Relaxed structures from a DFT study of Fe on Co's site at the basal ⟨a⟩ edge dislocation in Co (P63/mmc)

They can include metastable forms and reference structures, such as a clean host or a free molecule. Learned potentials proposed many of the starting structures, and made any amorphous part.

The defect in the dipole's cell (Co743Fe, net moment 1235.9 μB), relaxed in RPBE with the first 506 atoms held:
744
Lattice="39.1538 0 0 0.0682 24.4975 2.1788 0 0 8.7151" pbc="T T T"
Co 9.427 5.296 0.511
Co 12.111 5.293 0.528
Co 4.012 5.225 0.642
Co 6.728 5.303 0.561
Co 14.832 5.261 0.603
Co 38.115 0.956 0.746
Co 1.569 1.085 0.725
Co 17.309 1.12 0.718
Co 4.181 1.202 0.7
Co 14.694 1.227 0.691
Co 6.795 1.272 0.68
Co 9.428 1.291 0.673
Co 12.07 1.279 0.676
Co 25.227 4.828 0.71
Co 27.77 4.785 0.712
Co 30.311 4.782 0.713
Co 32.853 4.818 0.712
Co 22.678 4.904 0.705
Co 35.397 4.888 0.71
Co 20.113 5.01 0.694
Co 37.952 4.985 0.704
Co 1.378 5.101 0.686
Co 17.511 5.135 0.667
Co 5.88 9.446 0.857
Co 10.704 9.447 0.927
Co 8.297 9.457 0.914
Co 13.114 9.45 0.887
Co 8.098 3.301 1.234
Co 10.758 3.294 1.22
Co 2.815 3.167 1.345
Co 16.056 3.208 1.316
Co 5.452 3.277 1.287
Co 13.414 3.287 1.257
Co 34.178 2.823 1.438
Co 21.295 2.939 1.408
Co 36.756 2.914 1.421
Co 0.197 3.033 1.391
Co 18.688 3.068 1.37
Co 26.546 6.84 1.409
Co 29.05 6.818 1.407
Co 31.555 6.834 1.409
Co 24.046 6.899 1.417
Co 34.058 6.886 1.416
Co 21.556 6.989 1.432
Co 36.555 6.968 1.428
Co 39.034 7.077 1.449
Co 33.972 10.98 1.388
Co 21.711 11.099 1.433
Co 36.426 11.074 1.426
Co 19.091 7.109 1.463
Co 2.326 7.209 1.496
Co 16.668 7.256 1.538
Co 19.27 11.233 1.478
Co 38.873 11.199 1.466
Co 2.159 11.333 1.507
Co 16.831 11.371 1.524
Co 38.774 15.333 1.453
Co 2.073 15.455 1.482
Co 4.541 15.55 1.504
Co 16.923 15.485 1.489
Co 7.018 15.61 1.521
Co 9.498 15.634 1.53
Co 11.977 15.621 1.527
Co 14.454 15.571 1.511
Co 4.726 7.351 1.606
Co 4.603 11.448 1.552
Co 7.053 11.51 1.598
Co 9.497 11.519 1.625
Co 11.937 11.513 1.614
Co 14.385 11.471 1.573
Co 7.105 7.394 1.748
Co 14.284 7.38 1.679
Co 9.499 7.357 1.81
Co 11.901 7.366 1.789
Co 8.084 5.301 2.708
Co 10.768 5.293 2.689
Co 13.466 5.29 2.739
Co 2.685 5.163 2.847
Co 16.184 5.202 2.819
Co 5.364 5.279 2.782
Co 24.104 8.946 2.848
Co 26.58 8.887 2.831
Co 29.059 8.865 2.824
Co 31.539 8.88 2.83
Co 34.017 8.931 2.846
Co 36.408 13.135 2.837
Co 36.815 0.895 2.934
Co 0.264 1.021 2.915
Co 2.875 1.147 2.892
Co 18.617 1.054 2.909
Co 5.487 1.244 2.867
Co 16.001 1.18 2.883
Co 8.109 1.286 2.854
Co 10.75 1.288 2.852
Co 13.384 1.26 2.861
Co 26.499 4.802 2.89
Co 29.041 4.779 2.891
Co 31.582 4.795 2.891
Co 34.124 4.849 2.89
Co 23.953 4.862 2.887
Co 36.673 4.933 2.886
Co 0.084 5.042 2.875
Co 21.398 4.954 2.88
Co 18.818 5.07 2.862
Co 21.639 9.041 2.872
Co 36.488 9.019 2.867
Co 38.945 9.135 2.894
Co 19.189 9.169 2.905
Co 2.234 9.27 2.934
Co 19.297 13.301 2.887
Co 38.848 13.268 2.879
Co 2.138 13.397 2.919
Co 16.854 13.429 2.932
Co 38.682 17.392 2.898
Co 2 17.507 2.923
Co 17 17.535 2.927
Co 4.494 17.596 2.936
Co 14.507 17.618 2.94
Co 6.996 17.656 2.944
Co 9.501 17.681 2.947
Co 12.005 17.668 2.946
Co 1.774 21.559 2.94
Co 17.234 21.588 2.938
Co 4.356 21.657 2.92
Co 6.929 21.723 2.91
Co 12.077 21.736 2.91
Co 14.652 21.68 2.919
Co 9.502 21.751 2.907
Co 16.754 9.315 2.956
Co 4.665 9.403 2.997
Co 14.325 9.43 3.032
Co 4.591 13.5 2.958
Co 14.402 13.522 2.971
Co 7.047 13.562 2.987
Co 9.499 13.581 2.998
Co 11.949 13.57 2.994
Co 38.328 21.434 2.974
Co 9.501 9.449 3.107
Co 7.091 9.462 3.068
Co 11.908 9.45 3.091
Co 6.774 3.299 3.437
Co 9.428 3.297 3.399
Co 12.088 3.293 3.412
Co 1.503 3.099 3.549
Co 17.375 3.14 3.523
Co 4.133 3.23 3.496
Co 14.736 3.26 3.465
Co 35.466 2.864 3.609
Co 19.995 3.001 3.57
Co 38.051 2.971 3.586
Co 27.798 6.824 3.586
Co 30.302 6.821 3.586
Co 22.799 6.94 3.602
Co 25.295 6.865 3.591
Co 32.807 6.855 3.591
Co 35.308 6.923 3.6
Co 20.319 7.046 3.622
Co 37.798 7.02 3.615
Co 1.109 7.141 3.646
Co 35.2 11.022 3.585
Co 37.65 11.134 3.625
Co 20.49 11.164 3.634
Co 37.553 15.265 3.612
Co 0.845 15.397 3.647
Co 3.142 19.59 3.646
Co 15.861 19.616 3.647
Co 5.689 19.667 3.643
Co 8.231 19.712 3.642
Co 10.772 19.718 3.642
Co 13.314 19.685 3.644
Co 36.955 23.383 3.635
Co 0.411 23.512 3.613
Co 18.601 23.545 3.607
Co 3.012 23.633 3.595
Co 5.606 23.722 3.579
Co 13.402 23.739 3.573
Co 15.998 23.662 3.589
Co 8.2 23.768 3.565
Co 10.802 23.773 3.561
Co 17.873 7.18 3.671
Co 3.531 7.281 3.721
Co 0.939 11.266 3.665
Co 18.051 11.304 3.68
Co 3.38 11.396 3.708
Co 15.61 11.429 3.727
Co 18.152 15.428 3.654
Co 3.305 15.506 3.672
Co 15.69 15.533 3.68
Co 5.779 15.585 3.692
Co 8.258 15.627 3.706
Co 10.738 15.632 3.709
Co 13.216 15.601 3.699
Co 0.583 19.487 3.654
Co 15.473 7.331 3.782
Co 5.828 11.487 3.755
Co 8.277 11.519 3.794
Co 10.717 11.517 3.803
Co 13.16 11.499 3.775
Co 5.916 7.396 3.861
Co 13.095 7.382 3.925
Co 8.299 7.373 3.97
Co 10.701 7.354 3.988
Co 6.728 5.302 4.919
Co 9.427 5.296 4.868
Co 12.111 5.294 4.886
Co 14.694 1.227 5.049
Co 6.795 1.272 5.037
Co 9.428 1.291 5.031
Co 12.07 1.279 5.034
Co 1.378 5.101 5.043
Co 17.511 5.135 5.024
Co 4.011 5.226 4.999
Co 14.831 5.261 4.96
Co 25.342 8.911 5.017
Co 27.82 8.871 5.004
Co 30.299 8.868 5.004
Co 32.779 8.901 5.016
Co 22.87 8.989 5.038
Co 35.254 8.971 5.035
Co 37.628 13.2 5.037
Co 38.115 0.956 5.104
Co 1.569 1.085 5.083
Co 17.309 1.12 5.075
Co 4.181 1.202 5.058
Co 25.227 4.828 5.067
Co 27.77 4.785 5.07
Co 30.311 4.782 5.07
Co 32.853 4.818 5.07
Co 22.678 4.904 5.063
Co 35.397 4.888 5.068
Co 20.113 5.01 5.052
Co 37.952 4.985 5.061
Co 20.412 9.102 5.065
Co 37.719 9.074 5.058
Co 1.014 9.201 5.09
Co 17.97 9.241 5.106
Co 3.45 9.34 5.14
Co 0.915 13.334 5.078
Co 18.077 13.368 5.088
Co 3.363 13.453 5.117
Co 15.628 13.481 5.131
Co 0.76 17.452 5.092
Co 3.245 17.555 5.109
Co 5.744 17.63 5.119
Co 13.257 17.647 5.123
Co 15.755 17.58 5.113
Co 8.248 17.673 5.125
Co 10.753 17.679 5.126
Co 0.477 21.499 5.134
Co 3.067 21.612 5.108
Co 15.941 21.639 5.106
Co 5.642 21.695 5.093
Co 8.215 21.742 5.087
Co 10.789 21.749 5.087
Co 13.364 21.713 5.092
Co 5.88 9.446 5.214
Co 15.539 9.382 5.171
Co 13.114 9.45 5.245
Co 5.819 13.536 5.153
Co 8.274 13.576 5.174
Co 10.724 13.579 5.176
Co 13.175 13.552 5.164
Co 10.704 9.447 5.285
Co 8.297 9.457 5.272
Co 5.452 3.278 5.645
Co 8.099 3.301 5.591
Co 10.759 3.294 5.577
Co 13.414 3.287 5.615
Co 0.197 3.033 5.748
Co 18.688 3.068 5.727
Co 2.815 3.167 5.703
Co 16.056 3.208 5.674
Co 33.972 10.98 5.746
Co 6.902 23.75 5.75
Co 9.5 23.775 5.739
Co 12.103 23.761 5.744
Co 34.178 2.823 5.795
Co 21.295 2.939 5.766
Co 36.756 2.914 5.778
Co 26.546 6.84 5.767
Co 29.05 6.818 5.765
Co 31.555 6.834 5.767
Co 24.046 6.899 5.774
Co 34.058 6.886 5.774
Co 21.556 6.989 5.789
Co 36.555 6.968 5.786
Co 19.091 7.109 5.82
Co 39.034 7.077 5.806
Co 21.711 11.099 5.791
Co 36.426 11.074 5.784
Co 19.27 11.233 5.835
Co 38.873 11.199 5.823
Co 38.774 15.333 5.81
Co 2.073 15.455 5.839
Co 16.923 15.485 5.847
Co 38.447 19.429 5.842
Co 1.865 19.542 5.828
Co 4.416 19.633 5.823
Co 17.138 19.57 5.829
Co 6.96 19.694 5.821
Co 9.501 19.72 5.82
Co 12.043 19.706 5.822
Co 14.587 19.655 5.824
Co 38.261 23.447 5.803
Co 1.712 23.575 5.783
Co 17.298 23.608 5.777
Co 4.309 23.683 5.766
Co 14.7 23.706 5.76
Co 2.326 7.209 5.854
Co 16.668 7.256 5.895
Co 2.159 11.333 5.865
Co 4.603 11.448 5.91
Co 16.831 11.371 5.882
Co 14.385 11.471 5.93
Co 4.541 15.55 5.861
Co 7.018 15.61 5.879
Co 9.498 15.634 5.888
Co 11.977 15.621 5.884
Co 14.454 15.571 5.869
Co 4.726 7.352 5.964
Co 14.284 7.38 6.036
Co 7.053 11.51 5.956
Co 9.497 11.519 5.982
Co 11.937 11.513 5.972
Co 7.105 7.393 6.106
Co 11.901 7.366 6.147
Co 9.498 7.357 6.167
Co 10.768 5.293 7.047
Co 5.364 5.28 7.14
Co 8.084 5.301 7.065
Co 13.467 5.29 7.097
Co 2.875 1.147 7.249
Co 5.487 1.244 7.225
Co 16.001 1.18 7.24
Co 8.109 1.286 7.211
Co 10.75 1.288 7.21
Co 13.385 1.26 7.218
Co 26.499 4.802 7.247
Co 29.041 4.779 7.249
Co 31.582 4.795 7.249
Co 34.124 4.849 7.248
Co 23.953 4.862 7.244
Co 36.673 4.933 7.244
Co 0.084 5.042 7.233
Co 21.398 4.954 7.237
Co 18.818 5.07 7.22
Co 2.685 5.163 7.205
Co 16.184 5.202 7.176
Co 24.104 8.946 7.205
Co 26.58 8.887 7.188
Co 29.059 8.865 7.181
Co 31.539 8.88 7.188
Co 34.017 8.931 7.204
Co 21.639 9.041 7.229
Co 36.488 9.019 7.225
Co 36.408 13.135 7.194
Co 19.297 13.3 7.245
Co 38.848 13.268 7.237
Co 36.815 0.895 7.292
Co 0.264 1.021 7.273
Co 18.617 1.054 7.266
Co 38.945 9.135 7.252
Co 19.189 9.169 7.262
Co 2.234 9.27 7.291
Co 16.754 9.314 7.314
Co 2.138 13.397 7.276
Co 16.854 13.429 7.289
Co 4.591 13.5 7.315
Co 14.402 13.522 7.328
Co 7.047 13.562 7.345
Co 38.682 17.392 7.256
Co 2 17.507 7.28
Co 17.001 17.535 7.285
Co 4.494 17.596 7.293
Co 14.507 17.618 7.297
Co 6.996 17.656 7.302
Co 9.501 17.681 7.305
Co 12.005 17.668 7.304
Co 38.328 21.434 7.332
Co 1.774 21.558 7.298
Co 17.234 21.588 7.296
Co 4.356 21.658 7.278
Co 6.929 21.723 7.268
Co 12.077 21.736 7.267
Co 14.652 21.68 7.276
Co 9.502 21.751 7.265
Co 4.665 9.403 7.354
Co 14.325 9.43 7.389
Co 7.091 9.461 7.426
Co 11.908 9.45 7.449
Co 9.499 13.581 7.356
Co 11.949 13.57 7.351
Co 9.501 9.449 7.464
Co 6.773 3.299 7.794
Co 9.428 3.296 7.756
Co 12.088 3.293 7.769
Co 14.736 3.26 7.823
Co 19.995 3.001 7.927
Co 38.051 2.971 7.944
Co 1.503 3.099 7.906
Co 17.375 3.14 7.881
Co 4.133 3.23 7.853
Co 27.798 6.824 7.944
Co 30.302 6.821 7.944
Co 25.295 6.865 7.948
Co 32.807 6.855 7.948
Co 35.2 11.022 7.943
Co 5.605 23.722 7.937
Co 13.402 23.739 7.93
Co 15.998 23.662 7.947
Co 8.2 23.768 7.922
Co 10.802 23.773 7.919
Co 35.466 2.864 7.967
Co 22.799 6.94 7.959
Co 35.308 6.923 7.958
Co 20.319 7.046 7.98
Co 37.798 7.02 7.973
Co 1.109 7.141 8.003
Co 17.873 7.18 8.028
Co 37.65 11.134 7.982
Co 20.49 11.164 7.992
Co 0.939 11.266 8.022
Co 18.051 11.304 8.037
Co 37.553 15.265 7.969
Co 0.845 15.397 8.005
Co 18.152 15.428 8.011
Co 3.305 15.506 8.03
Co 15.69 15.532 8.037
Co 5.779 15.585 8.049
Co 0.583 19.487 8.012
Co 3.142 19.59 8.003
Co 15.861 19.616 8.005
Co 5.689 19.667 8
Co 8.231 19.712 7.999
Co 10.772 19.718 8
Co 13.314 19.685 8.001
Co 36.955 23.383 7.993
Co 0.411 23.512 7.971
Co 18.601 23.545 7.965
Co 3.012 23.633 7.953
Co 3.531 7.281 8.078
Co 15.473 7.33 8.139
Co 3.38 11.396 8.066
Co 15.61 11.429 8.085
Co 5.828 11.487 8.112
Co 13.16 11.5 8.132
Co 8.258 15.627 8.063
Co 10.738 15.632 8.067
Co 13.216 15.601 8.056
Co 5.916 7.397 8.218
Co 8.276 11.519 8.152
Co 10.717 11.517 8.16
Co 8.298 7.372 8.327
Co 10.701 7.354 8.346
Co 13.095 7.382 8.282
Co 25.342 8.911 9.374
Co 27.82 8.871 9.362
Co 30.299 8.868 9.361
Co 32.779 8.901 9.373
Co 22.87 8.989 9.395
Co 35.254 8.971 9.392
Co 20.412 9.102 9.423
Co 37.719 9.074 9.416
Co 1.014 9.201 9.448
Co 37.628 13.2 9.395
Co 0.915 13.334 9.435
Co 18.077 13.368 9.446
Co 0.76 17.452 9.449
Co 5.642 21.695 9.45
Co 8.215 21.742 9.444
Co 10.789 21.749 9.444
Co 13.364 21.713 9.449
Co 17.97 9.241 9.464
Co 3.45 9.34 9.498
Co 15.539 9.382 9.529
Co 3.363 13.453 9.475
Co 5.819 13.536 9.511
Co 15.628 13.481 9.489
Co 8.274 13.576 9.531
Co 10.724 13.579 9.534
Co 13.175 13.551 9.521
Co 3.245 17.555 9.466
Co 5.744 17.63 9.477
Co 13.257 17.647 9.48
Co 15.755 17.58 9.471
Co 8.248 17.673 9.482
Co 10.753 17.679 9.484
Co 0.477 21.499 9.492
Co 3.066 21.612 9.465
Co 15.941 21.639 9.463
Co 1.712 23.575 10.14
Co 17.298 23.608 10.134
Co 4.309 23.683 10.124
Co 6.902 23.75 10.108
Co 14.7 23.706 10.117
Co 9.5 23.776 10.097
Co 12.103 23.761 10.102
Co 38.447 19.429 10.2
Co 1.865 19.542 10.185
Co 4.416 19.632 10.18
Co 17.138 19.57 10.187
Co 6.96 19.694 10.178
Co 9.501 19.72 10.178
Co 12.043 19.706 10.179
Co 14.587 19.655 10.181
Co 38.261 23.447 10.16
Co 19.923 0.988 0.741
Co 27.723 0.726 0.789
Co 30.326 0.725 0.792
Co 25.126 0.774 0.777
Co 32.923 0.762 0.779
Co 35.516 0.841 0.763
Co 22.529 0.864 0.76
Co 24.249 15.094 1.345
Co 33.904 15.072 1.34
Co 29.031 2.747 1.447
Co 23.881 2.838 1.431
Co 26.457 2.772 1.443
Co 31.604 2.765 1.445
Co 26.615 10.935 1.365
Co 29.066 10.916 1.357
Co 31.517 10.929 1.364
Co 24.161 10.996 1.393
Co 21.817 15.223 1.415
Co 36.335 15.195 1.408
Co 19.378 15.364 1.459
Co 29.084 17.13 2.55
Co 26.676 17.1 2.597
Co 31.479 17.115 2.587
Co 29.071 12.976 2.73
Co 31.513 12.981 2.747
Co 24.301 17.143 2.724
Co 33.858 17.119 2.713
Co 24.179 13.047 2.794
Co 26.629 12.986 2.75
Co 33.963 13.03 2.791
Co 21.736 13.161 2.842
Co 21.91 17.282 2.845
Co 36.248 17.255 2.839
Co 23.828 0.813 2.946
Co 34.22 0.797 2.95
Co 21.227 0.923 2.929
Co 19.474 17.421 2.902
Co 26.425 0.746 2.963
Co 29.024 0.721 2.972
Co 31.626 0.738 2.964
Co 22.456 21.326 3.018
Co 35.704 21.3 3.022
Co 19.832 21.465 2.97
Co 25.103 21.217 3.076
Co 27.749 21.199 3.126
Co 30.41 21.195 3.126
Co 33.065 21.207 3.08
Co 27.874 15.04 3.436
Co 30.279 15.044 3.433
Co 27.841 10.922 3.538
Co 30.291 10.918 3.537
Co 32.692 15.041 3.483
Co 25.459 15.05 3.487
Co 25.169 2.801 3.616
Co 27.744 2.755 3.625
Co 30.318 2.751 3.625
Co 32.891 2.79 3.621
Co 22.59 2.885 3.6
Co 32.744 10.949 3.552
Co 22.935 11.043 3.591
Co 25.388 10.96 3.556
Co 35.12 15.127 3.556
Co 23.032 15.151 3.563
Co 20.599 15.295 3.618
Co 21.212 23.412 3.628
Co 34.495 19.244 3.73
Co 23.65 19.268 3.731
Co 21.005 19.397 3.676
Co 37.148 19.368 3.677
Co 18.419 19.517 3.655
Co 26.447 23.227 3.674
Co 29.087 23.207 3.679
Co 31.726 23.216 3.675
Co 23.828 23.293 3.654
Co 34.344 23.275 3.659
Co 26.364 19.192 3.819
Co 31.778 19.193 3.815
Co 29.098 19.197 3.855
Co 27.878 17.138 4.729
Co 30.285 17.129 4.733
Co 25.488 17.099 4.829
Co 32.67 17.099 4.82
Co 27.85 12.978 4.915
Co 30.291 12.977 4.913
Co 32.737 12.998 4.947
Co 25.404 13.009 4.95
Co 22.956 13.098 4.998
Co 35.187 13.075 4.993
Co 20.517 13.23 5.044
Co 23.11 17.208 4.973
Co 35.049 17.182 4.964
Co 27.724 0.728 5.148
Co 30.327 0.726 5.149
Co 25.125 0.775 5.134
Co 32.924 0.763 5.136
Co 35.516 0.842 5.121
Co 22.528 0.865 5.116
Co 19.923 0.988 5.098
Co 37.459 17.325 5.054
Co 20.698 17.355 5.059
Co 18.241 17.481 5.096
Co 18.529 21.53 5.13
Co 34.387 21.244 5.228
Co 23.775 21.264 5.224
Co 21.139 21.397 5.17
Co 37.02 21.367 5.175
Co 26.423 21.201 5.289
Co 29.08 21.201 5.318
Co 31.742 21.198 5.286
Co 26.669 15.042 5.635
Co 29.076 15.047 5.606
Co 31.483 15.037 5.633
Co 26.615 10.936 5.723
Co 29.066 10.917 5.714
Co 31.517 10.929 5.721
Co 24.246 15.088 5.705
Co 33.905 15.072 5.698
Co 29.031 2.747 5.805
Co 23.881 2.838 5.788
Co 26.456 2.772 5.801
Co 31.605 2.766 5.803
Co 24.161 10.996 5.751
Co 21.816 15.222 5.773
Co 36.336 15.194 5.766
Co 19.378 15.364 5.817
Co 19.706 19.459 5.842
Co 33.037 23.241 5.847
Co 22.519 23.349 5.819
Co 25.135 23.255 5.843
Co 35.65 23.325 5.826
Co 19.905 23.479 5.796
Co 25.012 19.216 5.943
Co 22.315 19.333 5.875
Co 35.834 19.306 5.877
Co 27.764 23.209 5.857
Co 30.409 23.209 5.856
Co 27.736 19.204 6.008
Co 30.424 19.198 6.011
Co 33.139 19.205 5.951
Co 26.685 17.123 6.941
Co 29.079 17.141 6.897
Co 31.476 17.114 6.943
Co 26.627 12.989 7.108
Co 29.072 12.978 7.088
Co 31.512 12.982 7.106
Co 33.963 13.03 7.149
Co 24.305 17.138 7.082
Co 33.856 17.12 7.071
Co 24.18 13.048 7.153
Co 21.736 13.161 7.2
Co 21.911 17.284 7.203
Co 36.247 17.255 7.196
Co 26.424 0.744 7.321
Co 29.025 0.72 7.329
Co 31.627 0.74 7.322
Co 23.827 0.815 7.304
Co 34.22 0.797 7.307
Co 21.227 0.923 7.287
Co 19.475 17.422 7.26
Co 19.831 21.466 7.327
Co 25.087 21.225 7.431
Co 33.07 21.211 7.435
Co 22.452 21.329 7.373
Co 35.705 21.301 7.379
Co 27.751 21.192 7.503
Co 30.422 21.2 7.484
Co 27.873 15.041 7.79
Co 30.279 15.047 7.793
Co 32.692 15.041 7.84
Co 25.46 15.059 7.847
Co 27.841 10.922 7.895
Co 30.29 10.919 7.894
Co 32.744 10.949 7.91
Co 22.935 11.043 7.949
Co 25.388 10.96 7.913
Co 35.12 15.127 7.914
Co 23.031 15.15 7.92
Co 25.17 2.8 7.974
Co 27.744 2.755 7.982
Co 30.318 2.75 7.983
Co 32.891 2.79 7.979
Co 22.59 2.885 7.958
Co 20.599 15.295 7.976
Co 21.005 19.398 8.034
Co 37.148 19.368 8.034
Co 18.419 19.517 8.013
Co 26.445 23.226 8.028
Co 29.088 23.205 8.035
Co 31.727 23.221 8.033
Co 23.825 23.298 8.011
Co 34.344 23.277 8.017
Co 21.211 23.413 7.986
Co 26.35 19.205 8.137
Co 34.495 19.246 8.088
Co 23.647 19.268 8.079
Co 29.105 19.202 8.181
Co 31.783 19.198 8.16
Co 27.879 17.115 9.081
Co 30.276 17.145 9.094
Co 25.502 17.129 9.189
Co 32.665 17.099 9.176
Co 25.403 13.01 9.307
Co 27.851 12.978 9.272
Co 30.291 12.976 9.27
Co 32.737 12.999 9.304
Co 23.114 17.206 9.329
Co 35.046 17.183 9.321
Co 22.957 13.099 9.356
Co 35.187 13.076 9.351
Co 20.518 13.231 9.401
Co 37.459 17.325 9.411
Co 20.7 17.355 9.416
Co 18.241 17.481 9.453
Co 21.139 21.397 9.528
Co 37.019 21.367 9.532
Co 18.529 21.53 9.488
Co 26.403 21.216 9.638
Co 31.749 21.201 9.64
Co 34.386 21.244 9.587
Co 23.768 21.269 9.578
Co 29.097 21.207 9.671
Co 26.67 15.039 9.992
Co 29.076 15.045 9.964
Co 31.482 15.039 9.99
Co 22.319 19.332 10.233
Co 35.834 19.305 10.235
Co 19.707 19.459 10.2
Co 27.764 23.201 10.214
Co 30.412 23.21 10.215
Co 33.039 23.243 10.206
Co 25.131 23.256 10.202
Co 35.65 23.325 10.184
Co 22.517 23.351 10.178
Co 19.905 23.479 10.153
Co 24.976 19.221 10.3
Co 33.133 19.203 10.31
Fe 27.729 19.193 10.358
Co 30.465 19.201 10.369
